Relaxed surfaces of Zr3P (P42/n)

Miller indices refer to the conventional cell with roughly a = 10.8 Å, c = 5.4 Å. A slab's termination, or an adsorbate's site, needn't be the most stable one. Unless it was free, the lattice is the bulk crystal's, which may come from another functional.

A (211) slab (24 P and 72 Zr atoms), relaxed in r2SCAN:
96
Lattice="12.0997 0 0 -4.7707 14.4992 0 0 0 26.4379" pbc="T T F"
P 4.466 11.909 7.672
Zr 2.965 9.822 8.045
Zr -3.221 12.776 7.972
Zr 6.768 10.723 8.355
Zr 2.302 6.728 8.613
P 11.253 2.121 8.734
Zr -0.074 11.847 8.661
Zr 5.824 13.917 8.724
Zr 1.448 0.756 9.075
P -0.295 6.076 9.135
Zr 5.259 7.988 9.078
P 7.986 8.427 9.088
Zr 0.333 8.668 9.179
Zr 2.613 13.131 9.16
Zr 8.683 1.541 9.286
Zr 4.665 0.406 9.385
Zr 6.124 3.133 9.929
Zr 1.007 3.758 9.921
Zr 9.977 4.243 9.931
Zr -2.461 10.455 9.876
Zr 7.306 6.058 10.236
P 1.809 10.74 10.26
Zr 4.632 11.085 10.304
P -1.976 13.131 10.25
P 3.358 2.552 10.424
Zr 3.944 5.329 10.635
Zr -2.163 7.35 10.694
Zr 7.493 12.702 10.847
P 6.828 0.653 11.022
Zr 3.056 8.481 11.093
Zr 11.336 1.41 11.344
Zr 7.023 9.507 11.378
Zr 0.979 6.403 11.534
Zr 0.478 12.916 11.489
P 5.452 7.283 11.787
Zr 4.435 13.924 11.752
Zr -0.042 9.619 11.995
Zr 2.298 0.557 12.069
Zr 8.3 2.634 12.179
P 8.904 5.356 12.279
Zr 4.974 1.841 12.599
P -2.655 9.246 12.607
Zr -0.858 4.084 12.735
Zr 2.835 11.258 12.708
P 5.69 11.625 12.687
Zr -2.186 11.869 12.726
Zr 6.184 4.708 12.821
Zr 2.316 3.656 12.903
Zr 7.571 7.415 13.535
Zr 3.703 6.363 13.616
Zr -1.354 6.987 13.703
Zr 7.302 13.702 13.712
Zr 2.282 14.313 13.73
P 0.443 1.826 13.831
Zr 4.913 9.23 13.839
P -0.573 13.945 13.751
P 0.983 5.715 14.159
Zr 1.587 8.437 14.259
Zr 9.93 1.452 14.443
Zr 7.589 10.514 14.369
P 4.435 3.788 14.651
Zr 0.682 11.646 14.686
Zr 8.908 4.668 14.904
Zr 4.638 12.654 14.949
Zr 2.864 1.564 15.06
Zr -1.449 9.661 15.094
Zr 6.832 2.59 15.345
P 3.06 10.418 15.416
Zr -2.377 12.869 15.591
Zr -0.049 3.721 15.744
Zr 5.944 5.742 15.803
P 6.53 8.519 16.014
Zr 0.484 14.485 16.133
P 8.079 0.331 16.178
Zr 2.581 5.014 16.202
P 7.093 12.44 16.188
Zr -0.09 6.828 16.507
Zr 8.88 7.314 16.517
Zr 3.763 7.938 16.509
Zr 0.248 0.616 16.562
Zr 5.222 10.665 17.053
Zr 1.204 9.531 17.152
Zr 9.554 2.403 17.259
P 1.901 2.644 17.35
P 10.182 4.995 17.303
Zr 2.504 12.439 17.278
Zr 4.628 3.083 17.359
Zr 8.44 10.315 17.363
P -1.365 8.95 17.704
Zr -0.707 11.653 17.714
Zr 7.586 4.343 17.825
Zr 5.191 13.723 17.777
Zr 3.119 0.348 18.083
Zr 6.922 1.249 18.393
Zr -3.762 12.794 18.466
P 0.65 13.661 18.766

A (510) slab (40 P and 120 Zr atoms), relaxed in r2SCAN:
160
Lattice="5.3723 0 0 0 55.2815 0 0 0 24.7279" pbc="T T F"
Zr 3.917 2.509 7.846
Zr 0.277 21.421 7.753
Zr 1.338 25.096 7.834
Zr 1.455 30.15 7.846
Zr 5.095 49.062 7.753
Zr 4.035 52.737 7.834
Zr 3.936 6.008 7.938
Zr 1.135 17.192 7.919
Zr 1.436 33.649 7.938
Zr 4.238 44.833 7.919
P 5.157 8.368 8.074
Zr 2.536 9.14 8.136
Zr 2.564 12.189 8.143
P 5.143 12.944 8.094
P 2.265 27.593 8.096
P 0.215 36.009 8.074
Zr 2.837 36.781 8.136
Zr 2.808 39.83 8.143
P 0.229 40.585 8.094
P 3.107 55.234 8.096
P 3.013 21.27 8.335
P 2.36 48.911 8.335
Zr 3.971 15.373 8.393
Zr 1.401 43.014 8.393
Zr 3.985 18.718 8.486
Zr 1.387 46.359 8.486
Zr 1.245 3.875 8.6
Zr 4.127 31.516 8.6
Zr 4.046 23.734 8.742
Zr 4.987 27.586 8.698
Zr 1.326 51.375 8.742
Zr 0.385 55.227 8.698
Zr 0.049 10.649 9.407
Zr 5.323 38.29 9.407
Zr 1.328 14.511 9.643
Zr 4.045 42.152 9.643
Zr 1.158 6.605 9.724
Zr 4.214 34.246 9.724
Zr 1.446 19.66 9.855
Zr 3.926 47.301 9.855
P 2.576 17.047 10.09
Zr 1.496 22.983 10.1
P 2.796 44.687 10.09
Zr 3.876 50.624 10.1
P 5.224 2.202 10.22
P 0.149 29.843 10.22
Zr 2.587 1.485 10.305
P 2.844 10.644 10.291
P 0.129 25.37 10.299
Zr 2.785 29.125 10.305
P 2.528 38.285 10.291
P 5.244 53.011 10.299
Zr 3.836 4.594 10.424
Zr 2.76 26.096 10.363
Zr 1.536 32.235 10.424
Zr 2.612 53.737 10.363
Zr 3.904 7.965 10.529
Zr 1.468 35.606 10.529
Zr 4.125 13.174 10.719
Zr 4.32 21.017 10.69
Zr 1.248 40.814 10.719
Zr 1.052 48.658 10.69
Zr 5.298 17.026 10.806
Zr 0.074 44.667 10.806
Zr 1.249 3.859 11.823
Zr 1.36 9.013 11.835
Zr 5.179 27.629 11.817
Zr 4.123 31.5 11.823
Zr 4.012 36.654 11.835
Zr 0.193 55.27 11.817
Zr 1.517 12.362 11.991
Zr 3.855 40.003 11.991
P 2.445 6.361 12.132
Zr 4.207 23.663 12.084
P 2.928 34.001 12.132
Zr 1.166 51.304 12.084
P 0.246 14.751 12.319
Zr 2.877 15.513 12.328
P 5.126 42.391 12.319
Zr 2.495 43.153 12.328
Zr 2.877 18.507 12.4
P 0.246 19.269 12.409
Zr 2.495 46.148 12.4
P 5.126 46.909 12.409
P 2.928 0.018 12.596
Zr 4.207 10.357 12.643
P 2.445 27.659 12.596
Zr 1.166 37.997 12.643
Zr 1.517 21.658 12.737
Zr 3.855 49.298 12.737
Zr 4.123 2.519 12.905
Zr 5.179 6.391 12.911
Zr 1.36 25.006 12.893
Zr 1.249 30.16 12.905
Zr 0.193 34.031 12.911
Zr 4.012 52.647 12.893
Zr 5.298 16.994 13.922
Zr 0.074 44.634 13.922
Zr 4.32 13.002 14.038
Zr 4.125 20.846 14.009
Zr 1.052 40.643 14.038
Zr 1.248 48.486 14.009
Zr 3.904 26.054 14.199
Zr 1.468 53.695 14.199
Zr 1.536 1.785 14.304
Zr 3.836 29.426 14.304
Zr 2.785 4.894 14.423
Zr 2.76 7.923 14.365
P 0.129 8.65 14.429
P 2.844 23.375 14.437
Zr 2.587 32.535 14.423
Zr 2.612 35.564 14.365
P 5.244 36.29 14.429
P 2.528 51.016 14.437
P 0.149 4.177 14.508
P 5.224 31.818 14.508
Zr 1.496 11.036 14.628
P 2.576 16.973 14.638
Zr 3.876 38.677 14.628
P 2.796 44.613 14.638
Zr 1.446 14.359 14.873
Zr 3.926 42 14.873
Zr 1.158 27.414 15.004
Zr 4.214 55.055 15.004
Zr 1.328 19.508 15.085
Zr 4.045 47.149 15.085
Zr 0.049 23.37 15.321
Zr 5.323 51.011 15.321
Zr 4.987 6.433 16.03
Zr 4.046 10.286 15.986
Zr 0.385 34.074 16.03
Zr 1.326 37.926 15.986
Zr 4.127 2.504 16.128
Zr 1.245 30.145 16.128
Zr 3.985 15.301 16.242
Zr 1.387 42.942 16.242
Zr 3.971 18.646 16.335
Zr 1.401 46.287 16.335
P 3.013 12.749 16.393
P 2.36 40.39 16.393
P 2.265 6.426 16.632
P 5.143 21.076 16.634
Zr 2.564 21.83 16.585
Zr 2.536 24.879 16.592
P 3.107 34.067 16.632
P 0.229 48.716 16.634
Zr 2.808 49.471 16.585
Zr 2.837 52.52 16.592
P 5.157 25.651 16.654
P 0.215 53.292 16.654
Zr 1.436 0.37 16.79
Zr 1.135 16.827 16.808
Zr 3.936 28.011 16.79
Zr 4.238 44.468 16.808
Zr 1.455 3.869 16.882
Zr 1.338 8.923 16.894
Zr 3.917 31.51 16.882
Zr 4.035 36.564 16.894
Zr 0.277 12.598 16.975
Zr 5.095 40.239 16.975
